Relaxed surfaces of ScNb3C4 (Cmmm)

Miller indices refer to the conventional cell with roughly a = 6.4 Å, b = 9.0 Å, c = 3.2 Å. A slab's termination, or an adsorbate's site, needn't be the most stable one. Unless it was free, the lattice is the bulk crystal's, which may come from another functional.

A (201) slab with H added as an adsorbate (16 C, 1 H, 12 Nb and 4 Sc atoms), relaxed in RPBE with the first 16 atoms held:
33
Lattice="6.4054 0 0 0.0135 6.4054 0 0 0 21.7719" pbc="T T F"
Sc 1.596 1.593 6.204
C 3.236 3.229 6.228
C 6.381 3.227 6.232
C 3.24 6.374 6.232
C 6.377 6.363 6.173
Nb 4.804 1.594 6.39
Nb 1.604 4.801 6.39
Nb 4.818 4.808 6.376
C 4.794 4.784 8.425
Sc 0.006 0.006 8.542
C 1.623 1.62 8.494
C 4.797 1.61 8.465
Nb 3.196 3.189 8.516
C 1.62 4.794 8.465
Nb 3.165 0.04 8.552
Nb 0.046 3.165 8.552
Nb 1.629 1.626 10.739
Nb 4.766 1.658 10.705
Nb 1.668 4.762 10.705
Sc 4.811 4.801 10.748
C 3.202 0.019 10.803
C 0.026 3.202 10.803
C 3.211 3.205 10.781
C 0.019 0.019 10.851
Nb 0.033 0.033 12.865
Nb 3.166 0.062 12.864
Nb 0.069 3.166 12.864
C 4.864 1.597 13.049
Sc 3.227 3.22 13.04
C 1.608 4.86 13.049
C 1.596 1.592 13.066
C 4.859 4.849 13.196
H 4.74 4.726 14.311

A (201) slab with Cl added as an adsorbate (16 C, 1 Cl, 12 Nb and 4 Sc atoms), relaxed in RPBE with the first 16 atoms held:
33
Lattice="6.4054 0 0 0.0135 6.4054 0 0 0 21.7719" pbc="T T F"
Sc 1.596 1.593 6.204
C 3.236 3.229 6.228
C 6.381 3.227 6.232
C 3.24 6.374 6.232
C 6.377 6.363 6.173
Nb 4.804 1.594 6.39
Nb 1.604 4.801 6.39
Nb 4.818 4.808 6.376
C 4.794 4.784 8.425
Sc 0.006 0.006 8.542
C 1.623 1.62 8.494
C 4.797 1.61 8.465
Nb 3.196 3.189 8.516
C 1.62 4.794 8.465
Nb 3.165 0.04 8.552
Nb 0.046 3.165 8.552
Nb 4.772 1.646 10.731
Nb 1.656 4.769 10.731
Sc 4.808 4.798 10.745
C 0.029 0.029 10.833
C 3.204 0.017 10.805
Nb 1.636 1.633 10.789
C 0.024 3.204 10.805
C 3.188 3.181 10.759
Nb 0.003 0.003 12.904
Nb 3.225 0.006 12.887
Nb 0.012 3.225 12.887
C 1.566 1.563 13.007
C 4.852 1.573 13.016
C 1.584 4.848 13.016
C 4.877 4.867 13.08
Sc 3.219 3.212 13.422
Cl 3.137 3.13 15.787

A (201) slab with Cl added as an adsorbate (16 C, 1 Cl, 12 Nb and 4 Sc atoms), relaxed in RPBE with the first 16 atoms held:
33
Lattice="6.4054 0 0 0.0135 6.4054 0 0 0 21.7719" pbc="T T F"
Sc 1.596 1.593 6.204
C 3.236 3.229 6.228
C 6.381 3.227 6.232
C 3.24 6.374 6.232
C 6.377 6.363 6.173
Nb 4.804 1.594 6.39
Nb 1.604 4.801 6.39
Nb 4.818 4.808 6.376
C 4.794 4.784 8.425
Sc 0.006 0.006 8.542
C 1.623 1.62 8.494
C 4.797 1.61 8.465
Nb 3.196 3.189 8.516
C 1.62 4.794 8.465
Nb 3.165 0.04 8.552
Nb 0.046 3.165 8.552
Nb 4.75 1.613 10.737
Nb 1.676 4.801 10.737
Sc 4.808 4.813 10.739
C 0.029 0.025 10.844
C 3.198 0.023 10.822
Nb 1.632 1.607 10.781
C 0.027 3.197 10.789
C 3.195 3.183 10.787
Nb 0.003 0.003 12.907
Nb 6.409 3.224 12.86
C 1.553 1.593 13.009
C 4.858 1.593 13.016
C 1.575 4.828 13.02
Nb 3.223 0.002 13.079
Sc 3.216 3.211 13.119
C 4.876 4.84 13.082
Cl 3.179 0.088 15.527

A (201) slab (16 C, 12 Nb and 4 Sc atoms), relaxed in RPBE with the first 16 atoms held:
32
Lattice="6.4054 0 0 0.0135 6.4054 0 0 0 21.7719" pbc="T T F"
Sc 1.596 1.593 6.204
C 3.236 3.229 6.228
C 6.381 3.227 6.232
C 3.24 6.374 6.232
C 6.377 6.363 6.173
Nb 4.804 1.594 6.39
Nb 1.604 4.801 6.39
Nb 4.818 4.808 6.376
C 4.794 4.784 8.425
Sc 0.006 0.006 8.542
C 1.623 1.62 8.494
C 4.797 1.61 8.465
Nb 3.196 3.189 8.516
C 1.62 4.794 8.465
Nb 3.165 0.04 8.552
Nb 0.046 3.165 8.552
Nb 4.777 1.647 10.719
Nb 1.657 4.773 10.719
Sc 4.816 4.806 10.73
C 0.028 0.028 10.85
C 3.201 0.019 10.81
Nb 1.626 1.622 10.753
C 0.026 3.201 10.81
C 3.199 3.192 10.783
Nb 0.005 0.004 12.9
Nb 3.217 0.013 12.882
Nb 0.02 3.217 12.882
C 1.588 1.584 13.048
C 4.847 1.586 13.043
C 1.596 4.844 13.043
Sc 3.228 3.221 13.068
C 4.866 4.856 13.1
